Relaxed structures: RbZn4P3

One point defect at a time was put into RbZn4P3: P vacancy (4-fold site); Zn vacancy (4-fold site); O interstitial. The perfect cell has 32 atoms. Its lattice was held, and the atoms relaxed.

A neutral P vacancy (4-fold site) in RbZn4P3 (R-3m), 32-atom cell, spin-polarized, relaxed in r2SCAN:
{"group": "R3m", "cell": {"a": 8.049, "c": 35.255}, "sites": [["P", "3a", 0, 0, 0.2361], ["P", "3a", 0, 0, 0.9967], ["P", "9b", 0.0017, 0.5009, 0.7615], ["P", "9b", 0.0066, 0.5033, 0.0022], ["P", "9b", 0.1674, 0.3349, 0.573], ["Rb", "3a", 0, 0, 0.4977], ["Rb", "9b", 0.0121, 0.5061, 0.4984], ["Zn", "3a", 0, 0, 0.0829], ["Zn", "3a", 0, 0, 0.3053], ["Zn", "3a", 0, 0, 0.7378], ["Zn", "3a", 0, 0, 0.9234], ["Zn", "9b", 0.0009, 0.5005, 0.9117], ["Zn", "9b", 0.0233, 0.5116, 0.693], ["Zn", "9b", 0.0269, 0.5134, 0.0732], ["Zn", "9b", 0.0473, 0.5237, 0.3062]]}

A neutral P vacancy (4-fold site) in RbZn4P3 (R-3m), 32-atom cell, spin-polarized, relaxed in PBEsol:
{"group": "R3m", "cell": {"a": 8.002, "c": 34.692}, "sites": [["P", "3a", 0, 0, 0.2347], ["P", "3a", 0, 0, 0.9969], ["P", "9b", 0.0023, 0.5011, 0.7626], ["P", "9b", 0.0061, 0.503, 0.0019], ["P", "9b", 0.1677, 0.3353, 0.5721], ["Rb", "3a", 0, 0, 0.4984], ["Rb", "9b", 0.0105, 0.5052, 0.4985], ["Zn", "3a", 0, 0, 0.0812], ["Zn", "3a", 0, 0, 0.3045], ["Zn", "3a", 0, 0, 0.7339], ["Zn", "3a", 0, 0, 0.9227], ["Zn", "9b", 0.0014, 0.5007, 0.9131], ["Zn", "9b", 0.019, 0.5095, 0.6933], ["Zn", "9b", 0.0274, 0.5137, 0.0739], ["Zn", "9b", 0.0396, 0.5198, 0.3062]]}

A neutral Zn vacancy (4-fold site) in RbZn4P3 (R-3m), 32-atom cell, relaxed in r2SCAN:
{"group": "R3m", "cell": {"a": 8.049, "c": 35.255}, "sites": [["P", "3a", 0, 0, 0.2385], ["P", "3a", 0, 0, 0.7641], ["P", "3a", 0, 0, 0.9972], ["P", "9b", 0.0069, 0.5035, 0.0023], ["P", "9b", 0.1674, 0.3348, 0.574], ["P", "9b", 0.1683, 0.3365, 0.0941], ["Rb", "3a", 0, 0, 0.4981], ["Rb", "9b", 0.0058, 0.5029, 0.5001], ["Zn", "3a", 0, 0, 0.0864], ["Zn", "3a", 0, 0, 0.3071], ["Zn", "3a", 0, 0, 0.9258], ["Zn", "9b", 0.0015, 0.5008, 0.9161], ["Zn", "9b", 0.02, 0.51, 0.6944], ["Zn", "9b", 0.0439, 0.5219, 0.3073], ["Zn", "9b", 0.1757, 0.3513, 0.4076]]}

A neutral Zn vacancy (4-fold site) in RbZn4P3 (R-3m), 32-atom cell, relaxed in PBEsol:
{"group": "R3m", "cell": {"a": 8.002, "c": 34.692}, "sites": [["P", "3a", 0, 0, 0.2369], ["P", "3a", 0, 0, 0.7639], ["P", "3a", 0, 0, 0.9974], ["P", "9b", 0.0067, 0.5034, 0.0015], ["P", "9b", 0.1674, 0.3348, 0.5729], ["P", "9b", 0.1688, 0.3376, 0.0949], ["Rb", "3a", 0, 0, 0.499], ["Rb", "9b", 0.0052, 0.5026, 0.4999], ["Zn", "3a", 0, 0, 0.0849], ["Zn", "3a", 0, 0, 0.3062], ["Zn", "3a", 0, 0, 0.9249], ["Zn", "9b", 0.0027, 0.5013, 0.9184], ["Zn", "9b", 0.0154, 0.5077, 0.6945], ["Zn", "9b", 0.0353, 0.5176, 0.3071], ["Zn", "9b", 0.1747, 0.3495, 0.4081]]}

A neutral O interstitial in RbZn4P3 (R-3m), 32-atom cell, relaxed in r2SCAN:
33
Lattice="-4.0245 6.9707 0 -8.0491 0 0 0 4.6471 11.7515" pbc="T T T"
Rb -6.089 3.513 0.135
Rb -7.99 6.806 0.135
Rb -11.996 6.945 0.08
P -2.016 1.061 2.553
P -8.105 4.545 2.55
P -4.053 4.589 2.553
P -6.028 1.097 2.707
Zn -8.067 2.233 2.886
Zn -4.003 2.266 2.893
Zn -10.087 5.733 2.886
Zn -6.097 5.704 3.127
Zn -8.333 4.413 4.88
Zn -3.921 4.509 4.884
Zn -6.044 8.186 4.884
Zn -10.098 8.041 5.053
P -6.194 5.648 5.683
P -2.064 5.73 6.023
P -4.058 9.183 6.023
P -7.99 9.258 5.99
Zn -6.008 3.53 6.886
Zn -4.419 6.673 6.858
Zn -7.935 6.868 6.886
Zn -2.012 3.415 7.056
Zn -1.802 5.755 8.713
Zn -3.905 9.398 8.713
Zn -7.895 9.313 8.824
P -3.7 7.087 9.028
Zn -5.967 5.779 9.191
P -7.897 6.998 9.235
P -9.901 10.469 9.235
P -5.897 10.466 9.403
O -4.51 6.62 10.379
Rb -2.123 7.998 11.694

A neutral O interstitial in RbZn4P3 (R-3m), 32-atom cell, relaxed in PBEsol:
33
Lattice="-4.0012 6.9302 0 -8.0023 0 0 0 4.6201 11.5639" pbc="T T T"
Rb -6.057 3.49 0.14
Rb -7.948 6.765 0.14
Rb -11.905 6.917 0.077
P -1.998 1.048 2.482
P -8.069 4.512 2.472
P -4.032 4.571 2.482
P -5.981 1.097 2.643
Zn -8.016 2.215 2.894
Zn -3.964 2.262 2.883
Zn -10.032 5.706 2.894
Zn -6.076 5.662 3.064
Zn -8.318 4.368 4.791
Zn -3.945 4.499 4.805
Zn -6.018 8.089 4.805
Zn -10.009 8.012 4.975
P -6.216 5.582 5.577
P -2.083 5.709 5.926
P -4.039 9.097 5.926
P -7.931 9.212 5.894
Zn -4.419 6.619 6.727
Zn -5.981 3.484 6.778
Zn -7.915 6.834 6.778
Zn -1.977 3.409 6.94
Zn -1.777 5.719 8.563
Zn -7.84 9.264 8.644
Zn -3.877 9.357 8.563
P -3.665 7.054 8.885
Zn -5.895 5.767 8.983
P -7.839 6.964 9.116
P -9.831 10.415 9.116
P -5.857 10.409 9.285
O -4.449 6.602 10.255
Rb -2.098 7.959 11.52
